Relaxed structures from a DFT study of these cases:
- bis(cyclopentadienyl)dimethylhafnium adsorbed on a full inhibitor layer of butanethiol (bound by BuSH + OH* → C4H9S* + H2O; 3.3 per nm²) on amorphous HfO2 with 6.7 OH per nm²
- the reaction [C4H9S]* + HfCp2Me2 → Me* + [C4H9S]Hf(C5H5)2Me (HfCp2Me2 = bis(cyclopentadienyl)dimethylhafnium) at a full inhibitor layer of butanethiol (bound by BuSH + OH* → C4H9S* + H2O; 3.3 per nm²) on amorphous HfO2 with 6.7 OH per nm²
- the reaction O-H* + HfCp2Me2 → O-Hf(C5H5)2Me* + CH4 (HfCp2Me2 = bis(cyclopentadienyl)dimethylhafnium) at a full inhibitor layer of butanethiol (bound by BuSH + OH* → C4H9S* + H2O; 3.3 per nm²) on amorphous HfO2 with 6.7 OH per nm²
- the reaction O-H* + HfCp2Me2 → O-Hf(C5H5)Me2* + CpH (HfCp2Me2 = bis(cyclopentadienyl)dimethylhafnium) at a full inhibitor layer of butanethiol (bound by BuSH + OH* → C4H9S* + H2O; 3.3 per nm²) on amorphous HfO2 with 6.7 OH per nm²
- bis(cyclopentadienyl)dimethylhafnium adsorbed on a full inhibitor layer of butanethiol (bound by BuSH + OH* → C4H9S* + H2O; 3.3 per nm²), less one molecule per cell, on amorphous HfO2 with 6.7 OH per nm²
- the reaction O-H* + HfCp2Me2 → O-Hf(C5H5)2Me* + CH4 (HfCp2Me2 = bis(cyclopentadienyl)dimethylhafnium) at a full inhibitor layer of butanethiol (bound by BuSH + OH* → C4H9S* + H2O; 3.3 per nm²), less one molecule per cell, on amorphous HfO2 with 6.7 OH per nm²
- the reaction O-H* + HfCp2Me2 → O-Hf(C5H5)Me2* + CpH (HfCp2Me2 = bis(cyclopentadienyl)dimethylhafnium) at a full inhibitor layer of butanethiol (bound by BuSH + OH* → C4H9S* + H2O; 3.3 per nm²), less one molecule per cell, on amorphous HfO2 with 6.7 OH per nm²
- the reaction [C4H9S]* + HfCp2Me2 → Me* + [C4H9S]Hf(C5H5)2Me (HfCp2Me2 = bis(cyclopentadienyl)dimethylhafnium) at a full inhibitor layer of butanethiol (bound by BuSH + OH* → C4H9S* + H2O; 3.3 per nm²), less one molecule per cell, on amorphous HfO2 with 6.7 OH per nm²

They can include metastable forms and reference structures, such as a clean host or a free molecule. Learned potentials proposed many of the starting structures, and made any amorphous part.

A slab (C28H62Hf29O59S4), relaxed in r2SCAN+rVV10 with the first 49 atoms held:
182
Lattice="11.0452 0 0 -0.3012 10.8186 0 0 0 32.5" pbc="T T F"
H 3.936 6.808 6
O 4.147 7.473 6.655
H 0.503 1.544 7.021
H 2.618 3.776 7.005
O 1.034 0.885 7.479
O 1.971 3.436 7.627
H 6.892 8.544 7.691
O 1.544 9.102 7.87
O 9.528 8.735 8.066
Hf 3.057 7.979 8.209
H 4.377 10.627 8.22
O 2.018 6.307 8.3
O 4.565 9.685 8.312
O 6.901 8.257 8.61
Hf -0.088 9.996 8.559
O 10.165 4.413 8.75
Hf 2.333 1.742 8.914
O 4.261 1.958 8.916
Hf 1.026 4.792 8.981
H 6.879 6.044 8.958
O 9.872 0.572 9.287
O 6.962 5.309 9.578
O 7.571 2.533 9.751
Hf 8.725 8.243 9.782
O 1.72 0.124 9.932
Hf 5.617 9.168 10.042
O 1.548 3.061 10.13
Hf 8.717 4.309 10.109
O 3.958 7.954 10.117
Hf 5.618 2.347 10.356
O 9.403 6.454 10.389
O 10.53 9.066 10.431
O 5.564 0.263 10.567
Hf 8.797 1.012 10.78
O 7.66 9.826 10.836
O 0.983 5.385 10.872
O 5.046 4.194 10.951
O 6.887 7.56 10.973
O 9.74 2.813 11.216
Hf 6.206 5.764 11.69
O 1.466 8.172 11.661
Hf 0.733 10.249 11.7
Hf -0.152 6.857 11.828
Hf 0.517 3.438 11.92
O 7.726 4.499 11.956
O 4.279 2.079 12.061
O 6.846 1.814 12.203
Hf 3.387 7.977 12.179
O 5.192 9.052 12.168
O 9.965 0.189 12.261
O 1.005 1.499 12.358
O 4.179 6.151 12.361
O 10.28 5.032 12.605
O 2.8 10.184 12.587
Hf 5.135 0.317 12.678
Hf 7.378 8.716 12.738
Hf 4.022 3.962 12.802
O 9.396 8.115 12.802
O 2.037 4.136 13.186
O 6.818 6.871 13.401
O 6.662 10.449 13.545
Hf 7.381 3.185 13.595
O 5.773 4.39 13.614
O 0.421 9.892 13.709
O 0.401 6.844 13.907
Hf 10.771 1.072 13.991
O 8.835 1.799 14.292
O -0.031 3.14 14.256
O 3.039 8.065 14.267
O 3.783 2.77 14.531
O 4.424 0.154 14.633
Hf 10.283 5.127 14.588
Hf 10.133 8.612 14.747
Hf 2.224 10.083 14.734
O 8.28 4.745 14.806
O 7.896 8.703 14.92
O 6.461 1.935 15.049
O 1.566 1.159 15.058
Hf 1.924 3.313 15.142
Hf 7.873 0.258 15.163
H 4.899 7.534 15.205
Hf 7.508 6.66 15.27
O 9.571 10.537 15.346
O 3.299 5.214 15.436
Hf 1.888 6.822 15.416
O 9.522 6.83 15.602
O 5.488 7.093 15.845
O 0.912 8.595 15.831
O 0.818 5.02 15.853
Hf 4.622 1.704 15.989
H 6.278 3.577 16.701
O 5.32 3.599 16.812
O 2.845 2.671 16.941
Hf 4.533 5.543 16.929
H 8.113 3.848 17.007
O 3.023 7.079 17.169
S 3.128 10.412 17.182
S 6.743 0.477 17.432
H 1.203 0.38 17.549
H 3.123 7.969 17.547
H 5.494 9.101 17.618
H 10.264 2.78 17.695
H 2.922 3.289 17.697
S 7.094 5.909 17.74
C 7.979 4.32 17.987
H 9.957 5.183 18.095
H 9.858 10.755 18.074
C 6.183 9.669 18.244
C 1.679 10.815 18.211
H 1.068 8.76 18.344
H 9.598 9.027 18.302
H 7.143 9.148 18.255
H 7.335 3.679 18.593
C 9.335 4.469 18.648
C 10.035 3.113 18.719
C 9.746 9.977 18.831
H 2.285 0.81 18.872
C 1.213 9.613 19.015
H 9.341 2.366 19.125
H 4.766 2.87 19.079
H 0.949 3.923 19.183
S 3.55 4.968 19.161
H 8.833 10.198 19.388
H 0.781 2.2 19.528
C 0.261 3.158 19.55
H 4.354 8.088 19.575
C 5.63 9.819 19.65
H 4.789 10.523 19.635
H 9.203 4.878 19.657
H 2.002 9.337 19.725
C -0.092 9.891 19.755
C 4.417 3.521 19.885
H 5.976 7.747 20.132
H 6.248 4.583 20.248
C 5.164 8.478 20.204
H 6.646 2.077 20.3
H 6.393 10.252 20.306
H 0.002 10.817 20.335
H 3.664 2.97 20.456
H 10.816 6.409 20.5
H 8.709 7.854 20.546
H -0.253 9.096 20.488
H 0.039 3.395 20.592
C 5.59 3.887 20.781
C 6.373 2.644 21.199
H 8.307 3.588 21.383
C 0.167 6.315 21.5
H 1.792 7.831 21.524
C 8.455 8.017 21.583
C 4.691 8.575 21.647
H 5.229 4.429 21.663
H 3.861 9.283 21.744
H 5.726 1.982 21.785
H 8.932 10.171 21.894
C 7.633 2.974 21.987
C 1.244 7.054 22.032
H 4.35 7.605 22.014
H 7.73 6.012 22.233
H 8.177 2.073 22.275
H 5.499 8.917 22.297
C 8.546 9.242 22.284
H 9.968 4.693 22.404
C 10.772 5.406 22.498
C 7.935 7.044 22.474
H 0.611 10.041 22.544
H 7.401 3.53 22.899
Hf 10.209 7.667 23.346
C 1.472 6.608 23.353
C 0.292 9.602 23.495
C 0.544 5.584 23.638
C 8.092 9.024 23.604
C 7.708 7.67 23.72
H 2.207 7.007 24.035
H 10.737 10.362 24.009
H 1.201 9.442 24.086
H 8.08 9.755 24.398
H 0.454 5.05 24.57
H 7.333 7.193 24.612
C 10.079 7.301 25.554
H 9.575 6.369 25.833
H 0.036 7.262 25.993
H 9.531 8.115 26.043

A slab (C28H62Hf29O59S4), relaxed in r2SCAN+rVV10 with the first 49 atoms held:
182
Lattice="11.0452 0 0 -0.3012 10.8186 0 0 0 32.5" pbc="T T F"
H 3.936 6.808 6
O 4.147 7.473 6.655
H 0.503 1.544 7.021
H 2.618 3.776 7.005
O 1.034 0.885 7.479
O 1.971 3.436 7.627
H 6.892 8.544 7.691
O 1.544 9.102 7.87
O 9.528 8.735 8.066
Hf 3.057 7.979 8.209
H 4.377 10.627 8.22
O 2.018 6.307 8.3
O 4.565 9.685 8.312
O 6.901 8.257 8.61
Hf -0.088 9.996 8.559
O 10.165 4.413 8.75
Hf 2.333 1.742 8.914
O 4.261 1.958 8.916
Hf 1.026 4.792 8.981
H 6.879 6.044 8.958
O 9.872 0.572 9.287
O 6.962 5.309 9.578
O 7.571 2.533 9.751
Hf 8.725 8.243 9.782
O 1.72 0.124 9.932
Hf 5.617 9.168 10.042
O 1.548 3.061 10.13
Hf 8.717 4.309 10.109
O 3.958 7.954 10.117
Hf 5.618 2.347 10.356
O 9.403 6.454 10.389
O 10.53 9.066 10.431
O 5.564 0.263 10.567
Hf 8.797 1.012 10.78
O 7.66 9.826 10.836
O 0.983 5.385 10.872
O 5.046 4.194 10.951
O 6.887 7.56 10.973
O 9.74 2.813 11.216
Hf 6.206 5.764 11.69
O 1.466 8.172 11.661
Hf 0.733 10.249 11.7
Hf -0.152 6.857 11.828
Hf 0.517 3.438 11.92
O 7.726 4.499 11.956
O 4.279 2.079 12.061
O 6.846 1.814 12.203
Hf 3.387 7.977 12.179
O 5.192 9.052 12.168
O 9.963 0.189 12.264
O 1.004 1.499 12.36
O 4.177 6.15 12.358
O 10.279 5.031 12.605
O 2.8 10.185 12.589
Hf 5.13 0.316 12.681
Hf 7.374 8.717 12.738
Hf 4.022 3.962 12.803
O 9.395 8.116 12.798
O 2.038 4.138 13.185
O 6.815 6.872 13.4
O 6.657 10.45 13.546
Hf 7.38 3.183 13.595
O 5.774 4.39 13.616
O 0.423 9.898 13.71
O 0.401 6.842 13.903
Hf 10.773 1.071 13.994
O 8.836 1.797 14.293
O -0.031 3.141 14.257
O 3.046 8.068 14.268
O 3.782 2.766 14.53
O 4.42 0.151 14.641
Hf 10.283 5.126 14.586
Hf 10.131 8.611 14.737
Hf 2.224 10.083 14.742
O 8.281 4.745 14.801
O 7.896 8.705 14.916
O 1.568 1.161 15.062
O 6.458 1.932 15.051
Hf 1.926 3.315 15.14
Hf 7.875 0.256 15.164
H 4.899 7.549 15.213
Hf 7.507 6.658 15.267
O 3.306 5.219 15.426
Hf 1.893 6.817 15.406
O 9.574 10.534 15.355
O 9.522 6.832 15.598
O 0.822 5.022 15.849
O 5.487 7.101 15.849
O 0.917 8.591 15.811
Hf 4.619 1.703 15.993
H 6.276 3.58 16.678
O 5.32 3.599 16.805
O 2.851 2.692 16.94
Hf 4.535 5.545 16.925
H 8.107 3.828 17.009
O 3.008 7.068 17.174
S 3.099 10.441 17.227
S 6.747 0.477 17.427
H 1.281 0.687 17.51
H 3.08 7.943 17.589
H 10.286 2.786 17.729
H 2.928 3.29 17.712
S 7.087 5.895 17.722
H 5.526 9.1 17.752
C 7.969 4.309 17.984
H 0.758 8.991 17.971
H 9.938 5.186 18.107
H 7.258 9.15 18.114
C 1.919 0.114 18.185
C 6.307 9.667 18.262
H 10.001 10.669 18.512
H 7.32 3.675 18.593
C 10.026 3.12 18.744
C 9.316 4.47 18.657
H 9.572 8.227 18.798
C 0.879 9.738 18.757
H 2.269 0.789 18.969
H 9.33 2.369 19.137
H 4.952 2.966 19.116
S 3.595 4.973 19.181
H 0.921 3.946 19.263
C 10.541 10.109 19.285
H 0.755 2.224 19.609
C 0.226 3.178 19.613
H 1.475 9.277 19.551
H 9.169 4.882 19.661
C 9.753 8.866 19.669
C 6.004 9.799 19.744
C 4.547 3.586 19.919
H 5.065 10.35 19.88
H 5.047 7.881 20.007
H 6.788 7.833 20.137
H 8.787 9.115 20.113
H 10.625 10.78 20.149
H 6.789 10.396 20.223
H 6.314 4.746 20.326
H 6.879 2.295 20.444
H 10.308 8.275 20.401
C 5.909 8.429 20.41
H 3.822 2.978 20.47
H -0.041 3.41 20.646
C 5.67 4.028 20.846
H 1.921 7.396 20.829
H 10.851 6.003 20.895
C 6.496 2.833 21.32
H 8.336 3.917 21.722
H 5.253 4.565 21.705
H 5.841 2.123 21.84
C 2.119 7.739 21.834
H 1.48 9.875 21.809
C 10.467 5.94 21.901
H 8.711 7.312 21.873
C 5.796 8.521 21.925
C 7.653 3.23 22.227
H 4.901 9.07 22.223
C 1.913 9.042 22.342
C 9.335 6.616 22.411
H 5.737 7.528 22.376
H 6.664 9.035 22.35
H 9.897 9.687 22.39
H 8.229 2.358 22.544
H 2.96 5.913 22.787
H 0.819 4.494 22.869
C -0.04 5.143 22.946
C 2.671 6.949 22.873
H 7.295 3.737 23.126
C 10.131 9.377 23.415
Hf 0.336 7.52 23.587
C 2.332 9.054 23.692
C 9.183 6.251 23.766
H 9.173 9.232 23.927
H 10.64 10.222 23.893
C 2.807 7.765 24.017
C 10.206 5.336 24.095
H 8.434 6.634 24.442
H 2.262 9.892 24.368
H 3.183 7.455 24.98
H 10.365 4.886 25.062
C 0.4 7.475 25.827
H 10.431 7.418 26.236
H 0.865 8.387 26.216
H 0.957 6.632 26.25

A slab (C28H62Hf29O59S4), relaxed in r2SCAN+rVV10 with the first 49 atoms held:
182
Lattice="11.0452 0 0 -0.3012 10.8186 0 0 0 32.5" pbc="T T F"
H 3.936 6.808 6
O 4.147 7.473 6.655
H 0.503 1.544 7.021
H 2.618 3.776 7.005
O 1.034 0.885 7.479
O 1.971 3.436 7.627
H 6.892 8.544 7.691
O 1.544 9.102 7.87
O 9.528 8.735 8.066
Hf 3.057 7.979 8.209
H 4.377 10.627 8.22
O 2.018 6.307 8.3
O 4.565 9.685 8.312
O 6.901 8.257 8.61
Hf -0.088 9.996 8.559
O 10.165 4.413 8.75
Hf 2.333 1.742 8.914
O 4.261 1.958 8.916
Hf 1.026 4.792 8.981
H 6.879 6.044 8.958
O 9.872 0.572 9.287
O 6.962 5.309 9.578
O 7.571 2.533 9.751
Hf 8.725 8.243 9.782
O 1.72 0.124 9.932
Hf 5.617 9.168 10.042
O 1.548 3.061 10.13
Hf 8.717 4.309 10.109
O 3.958 7.954 10.117
Hf 5.618 2.347 10.356
O 9.403 6.454 10.389
O 10.53 9.066 10.431
O 5.564 0.263 10.567
Hf 8.797 1.012 10.78
O 7.66 9.826 10.836
O 0.983 5.385 10.872
O 5.046 4.194 10.951
O 6.887 7.56 10.973
O 9.74 2.813 11.216
Hf 6.206 5.764 11.69
O 1.466 8.172 11.661
Hf 0.733 10.249 11.7
Hf -0.152 6.857 11.828
Hf 0.517 3.438 11.92
O 7.726 4.499 11.956
O 4.279 2.079 12.061
O 6.846 1.814 12.203
Hf 3.387 7.977 12.179
O 5.192 9.052 12.168
O 9.964 0.189 12.261
O 1.004 1.499 12.357
O 4.177 6.15 12.358
O 10.28 5.033 12.605
O 2.8 10.184 12.588
Hf 5.135 0.316 12.678
Hf 7.377 8.714 12.739
Hf 4.023 3.962 12.801
O 9.393 8.114 12.802
O 2.039 4.134 13.183
O 6.817 6.871 13.402
O 6.663 10.449 13.543
Hf 7.378 3.184 13.599
O 5.774 4.391 13.614
O 0.421 9.891 13.71
O 0.398 6.849 13.907
Hf 10.771 1.071 13.991
O 8.834 1.796 14.291
O -0.031 3.141 14.255
O 3.041 8.064 14.266
O 3.787 2.77 14.532
O 4.423 0.155 14.635
Hf 10.282 5.129 14.586
Hf 10.133 8.61 14.748
Hf 2.225 10.084 14.735
O 8.279 4.745 14.809
O 7.894 8.702 14.921
O 6.459 1.93 15.048
O 1.568 1.158 15.051
Hf 1.925 3.312 15.139
Hf 7.872 0.256 15.163
H 4.892 7.511 15.206
Hf 7.503 6.658 15.272
O 9.571 10.536 15.349
O 3.304 5.207 15.436
Hf 1.891 6.824 15.415
O 9.519 6.83 15.604
O 0.826 5.029 15.838
O 5.481 7.072 15.846
O 0.914 8.594 15.833
Hf 4.621 1.705 15.992
O 5.33 3.584 16.849
H 6.293 3.564 16.813
O 2.841 2.666 16.933
Hf 4.522 5.522 16.936
H 8.153 3.87 17.082
O 3.027 7.076 17.168
S 3.119 10.418 17.19
S 6.74 0.462 17.431
H 10.506 3.212 17.43
H 1.127 0.21 17.506
H 3.136 7.965 17.546
H 5.476 9.096 17.637
H 2.904 3.294 17.686
S 7.079 5.93 17.752
H 9.892 5.566 17.886
C 8.082 4.418 18.029
H 9.834 10.373 18.053
H 7.152 9.117 18.195
C 6.199 9.648 18.237
C 1.631 10.757 18.191
H 9.709 8.648 18.402
H 1.216 8.662 18.4
C 10.429 3.564 18.469
C 9.485 4.763 18.51
H 0.387 3.905 18.747
H 2.15 0.81 18.812
H 7.55 3.796 18.751
C 9.788 9.641 18.862
H 9.053 1.968 19.046
C 1.281 9.546 19.042
H 4.688 2.83 19.084
S 3.454 4.92 19.131
H 10.753 1.609 19.317
C 10.008 2.402 19.356
H 8.866 9.831 19.417
H 9.419 5.157 19.53
H 4.472 8.028 19.672
C 5.715 9.787 19.668
H 4.859 10.472 19.695
H 2.093 9.371 19.757
C -0.043 9.712 19.779
C 4.313 3.48 19.878
H 6.133 7.724 20.13
H 0.058 6.552 20.207
H 6.138 4.539 20.289
C 5.311 8.437 20.251
H 6.501 10.241 20.284
H -0.04 10.657 20.334
H 6.577 2.069 20.392
H 9.916 2.714 20.399
H 3.549 2.926 20.43
H -0.118 8.929 20.537
H 8.79 7.649 20.568
C 5.455 3.855 20.808
C 0.427 6.261 21.179
C 6.21 2.612 21.272
H 2.11 7.676 21.503
C 8.613 7.773 21.626
H 8.094 3.582 21.687
H 5.065 4.411 21.667
H 10.153 4.55 21.746
C 4.927 8.525 21.721
H 5.514 1.931 21.776
C 1.521 6.843 21.852
H 4.097 9.223 21.873
C -0.065 5.199 21.982
H 9.159 9.901 21.995
H 4.622 7.55 22.106
C 7.375 2.934 22.195
H 7.894 5.754 22.243
H 5.771 8.873 22.321
C 8.785 8.962 22.371
H 7.906 2.032 22.506
C 8.142 6.77 22.51
H 0.826 9.756 22.592
H 7.037 3.453 23.096
C 0.731 5.133 23.148
C 1.704 6.154 23.07
Hf 10.487 7.299 23.227
C 0.591 9.207 23.51
C 8.425 8.692 23.711
H 2.436 6.391 23.827
C 8.021 7.343 23.796
H 0.598 4.446 23.969
H 1.549 8.982 23.993
H 0.045 9.897 24.162
H 8.486 9.388 24.534
H 7.702 6.834 24.691
C 10.492 6.703 25.388
H 9.965 5.766 25.604
H 0.472 6.579 25.751
H 10.014 7.48 25.994

A slab (C16H46Hf28O59S4), relaxed in r2SCAN+rVV10 with the first 49 atoms held:
153
Lattice="11.0452 0 0 -0.3012 10.8186 0 0 0 30" pbc="T T F"
H 3.936 6.808 6
O 4.147 7.473 6.655
H 0.503 1.544 7.021
H 2.618 3.776 7.005
O 1.034 0.885 7.479
O 1.971 3.436 7.627
H 6.892 8.544 7.691
O 1.544 9.102 7.87
O 9.528 8.735 8.066
Hf 3.057 7.979 8.209
H 4.377 10.627 8.22
O 2.018 6.307 8.3
O 4.565 9.685 8.312
O 6.901 8.257 8.61
Hf -0.088 9.996 8.559
O 10.165 4.413 8.75
Hf 2.333 1.742 8.914
O 4.261 1.958 8.916
Hf 1.026 4.792 8.981
H 6.879 6.044 8.958
O 9.872 0.572 9.287
O 6.962 5.309 9.578
O 7.571 2.533 9.751
Hf 8.725 8.243 9.782
O 1.72 0.124 9.932
Hf 5.617 9.168 10.042
O 1.548 3.061 10.13
Hf 8.717 4.309 10.109
O 3.958 7.954 10.117
Hf 5.618 2.347 10.356
O 9.403 6.454 10.389
O 10.53 9.066 10.431
O 5.564 0.263 10.567
Hf 8.797 1.012 10.78
O 7.66 9.826 10.836
O 0.983 5.385 10.872
O 5.046 4.194 10.951
O 6.887 7.56 10.973
O 9.74 2.813 11.216
Hf 6.206 5.764 11.69
O 1.466 8.172 11.661
Hf 0.733 10.249 11.7
Hf -0.152 6.857 11.828
Hf 0.517 3.438 11.92
O 7.726 4.499 11.956
O 4.279 2.079 12.061
O 6.846 1.814 12.203
Hf 3.387 7.977 12.179
O 5.192 9.052 12.168
O 9.965 0.189 12.262
O 1.005 1.499 12.36
O 4.177 6.15 12.356
O 10.28 5.032 12.606
O 2.8 10.184 12.589
Hf 5.132 0.316 12.679
Hf 7.378 8.716 12.737
Hf 4.022 3.962 12.801
O 9.396 8.116 12.801
O 2.038 4.136 13.186
O 6.819 6.871 13.399
O 6.661 10.449 13.545
Hf 7.379 3.185 13.595
O 5.773 4.391 13.614
O 0.422 9.892 13.711
O 0.401 6.845 13.908
Hf 10.773 1.071 13.993
O 8.835 1.797 14.291
O -0.03 3.14 14.257
O 3.038 8.063 14.268
O 3.782 2.767 14.53
O 4.422 0.15 14.64
Hf 10.283 5.126 14.588
Hf 10.133 8.612 14.747
Hf 2.221 10.082 14.74
O 8.281 4.745 14.805
O 7.897 8.704 14.919
O 6.456 1.929 15.04
O 1.568 1.158 15.058
Hf 1.926 3.313 15.142
Hf 7.875 0.259 15.161
H 4.896 7.534 15.195
Hf 7.509 6.66 15.267
O 9.572 10.537 15.35
O 3.3 5.213 15.431
Hf 1.888 6.821 15.416
O 9.522 6.83 15.6
O 5.485 7.094 15.836
O 0.914 8.596 15.832
O 0.819 5.02 15.853
Hf 4.624 1.704 15.988
H 6.29 3.58 16.729
O 5.329 3.602 16.802
O 2.849 2.675 16.942
Hf 4.537 5.543 16.92
H 8.139 3.866 17.045
O 3.022 7.072 17.173
S 3.118 10.415 17.196
S 6.753 0.498 17.434
H 1.177 0.344 17.569
H 3.113 7.959 17.557
H 5.544 9.106 17.625
H 2.932 3.292 17.699
S 7.087 5.926 17.734
H 10.28 2.795 17.853
C 7.99 4.355 18.015
H 9.965 5.222 18.107
C 1.665 10.805 18.233
H 7.189 9.191 18.272
C 6.219 9.692 18.251
H 9.835 10.812 18.296
H 1.04 8.759 18.38
H 9.584 9.076 18.472
H 7.349 3.717 18.627
C 9.336 4.54 18.69
C 10.034 3.19 18.849
H 2.258 0.816 18.88
C 9.763 10.004 19.026
H 4.889 2.911 19.059
C 1.233 9.6 19.053
S 3.586 4.952 19.164
H 9.336 2.47 19.292
H 0.955 4.007 19.273
H 4.508 8.019 19.559
H 8.884 10.202 19.644
H 4.774 10.494 19.616
C 0.249 3.288 19.693
H 9.192 5.006 19.67
H 2.056 9.304 19.712
C 5.65 9.837 19.65
H 0.755 2.323 19.762
C 4.494 3.523 19.873
C -0.024 9.877 19.878
H 6.113 7.806 20.212
C 5.25 8.481 20.221
H 6.811 2.193 20.321
H 6.267 4.655 20.314
H 6.384 10.326 20.301
H 3.753 2.924 20.409
H 0.118 10.788 20.47
H -0.158 9.063 20.596
H 0.01 3.614 20.709
C 5.626 3.918 20.81
C 6.453 2.704 21.223
H 8.298 3.774 21.607
C 4.676 8.577 21.627
H 5.808 1.981 21.736
H 5.218 4.42 21.693
H 3.812 9.246 21.651
H 4.351 7.599 21.985
C 7.635 3.066 22.111
H 5.416 8.968 22.329
H 8.226 2.186 22.372
H 7.302 3.533 23.041

A slab (C16H46Hf28O59S4), relaxed in r2SCAN+rVV10 with the first 49 atoms held:
153
Lattice="11.0452 0 0 -0.3012 10.8186 0 0 0 30" pbc="T T F"
H 3.936 6.808 6
O 4.147 7.473 6.655
H 0.503 1.544 7.021
H 2.618 3.776 7.005
O 1.034 0.885 7.479
O 1.971 3.436 7.627
H 6.892 8.544 7.691
O 1.544 9.102 7.87
O 9.528 8.735 8.066
Hf 3.057 7.979 8.209
H 4.377 10.627 8.22
O 2.018 6.307 8.3
O 4.565 9.685 8.312
O 6.901 8.257 8.61
Hf -0.088 9.996 8.559
O 10.165 4.413 8.75
Hf 2.333 1.742 8.914
O 4.261 1.958 8.916
Hf 1.026 4.792 8.981
H 6.879 6.044 8.958
O 9.872 0.572 9.287
O 6.962 5.309 9.578
O 7.571 2.533 9.751
Hf 8.725 8.243 9.782
O 1.72 0.124 9.932
Hf 5.617 9.168 10.042
O 1.548 3.061 10.13
Hf 8.717 4.309 10.109
O 3.958 7.954 10.117
Hf 5.618 2.347 10.356
O 9.403 6.454 10.389
O 10.53 9.066 10.431
O 5.564 0.263 10.567
Hf 8.797 1.012 10.78
O 7.66 9.826 10.836
O 0.983 5.385 10.872
O 5.046 4.194 10.951
O 6.887 7.56 10.973
O 9.74 2.813 11.216
Hf 6.206 5.764 11.69
O 1.466 8.172 11.661
Hf 0.733 10.249 11.7
Hf -0.152 6.857 11.828
Hf 0.517 3.438 11.92
O 7.726 4.499 11.956
O 4.279 2.079 12.061
O 6.846 1.814 12.203
Hf 3.387 7.977 12.179
O 5.192 9.052 12.168
O 9.977 0.173 12.24
O 1.01 1.495 12.364
O 4.15 6.145 12.373
O 10.286 5.035 12.605
O 2.817 10.187 12.588
Hf 5.155 0.324 12.678
Hf 4.008 3.959 12.764
O 9.38 8.117 12.788
Hf 7.356 8.688 12.768
O 2.032 4.117 13.196
O 6.806 6.853 13.422
Hf 7.377 3.204 13.605
O 5.765 4.397 13.568
O 6.632 10.427 13.601
O 0.426 9.882 13.716
O 0.404 6.878 13.885
Hf 10.726 1.042 13.964
O -0.073 3.113 14.231
O 8.809 1.766 14.252
O 3.023 8.103 14.279
O 4.373 0.366 14.598
O 3.794 2.999 14.619
Hf 10.354 5.128 14.573
Hf 10.103 8.603 14.731
Hf 2.267 10.145 14.709
O 8.339 4.722 14.778
O 7.913 8.652 14.931
O 1.517 1.131 15.051
O 6.475 2.004 15.084
Hf 1.868 3.168 15.136
Hf 7.857 0.278 15.194
Hf 7.543 6.591 15.309
O 9.544 10.533 15.344
Hf 1.848 6.981 15.47
H 4.945 7.296 15.46
O 9.588 6.804 15.594
O 1.038 5.01 15.692
O 0.875 8.633 15.893
O 5.613 6.866 16.013
Hf 4.656 1.842 16.074
O 3.166 6.373 16.775
O 2.835 2.682 16.914
H 6.291 3.714 16.859
O 5.334 3.706 16.986
H 8.239 3.663 17.028
H 10.552 2.724 17.104
S 3.206 10.419 17.114
S 6.757 0.615 17.444
H 10.258 5.157 17.547
H 0.843 10.62 17.484
Hf 4.752 5.728 17.695
H 2.923 3.208 17.775
S 7.479 5.83 17.836
C 8.362 4.227 17.96
C 10.63 3.111 18.135
C 1.703 10.548 18.15
C 9.845 4.417 18.24
H 6.971 9.211 18.232
H 9.941 9.672 18.156
H 0.642 3.325 18.315
H 10.328 7.959 18.345
H 1.758 8.428 18.477
H 5.317 9.685 18.592
C 6.353 10.027 18.612
H 2.077 0.661 18.713
H 7.878 3.662 18.759
H 9.133 1.71 18.865
C 10.136 8.886 18.892
H 10.791 1.153 19.05
C 10.15 2.033 19.098
O 5.013 7.07 19.091
C 1.603 9.337 19.068
H 9.973 4.846 19.239
S 3.311 4.373 19.344
H 5.284 2.966 19.397
H 9.221 8.738 19.469
H 4.266 7.392 19.601
C 0.266 9.232 19.803
H 2.427 9.382 19.789
C 6.788 10.443 20.007
H 7.856 10.687 20.001
H 4.03 0.937 20.143
H 10.16 2.402 20.128
C 4.762 3.569 20.147
H 6.565 0.544 20.295
H 0.065 10.168 20.339
H 5.442 4.363 20.473
H 2.579 1.837 20.553
H 0.358 8.456 20.57
H 6.929 8.403 20.686
C 3.535 1.485 20.956
C 6.514 9.353 21.038
H 5.433 9.193 21.11
C 4.382 2.692 21.332
H 5.314 2.346 21.8
H 2.344 10.536 21.867
C 3.291 0.555 22.137
H 3.858 3.291 22.083
C 7.082 9.708 22.404
H 8.168 9.818 22.354
H 4.231 0.144 22.516
H 6.674 10.654 22.769
H 2.811 1.089 22.961
H 6.859 8.939 23.144
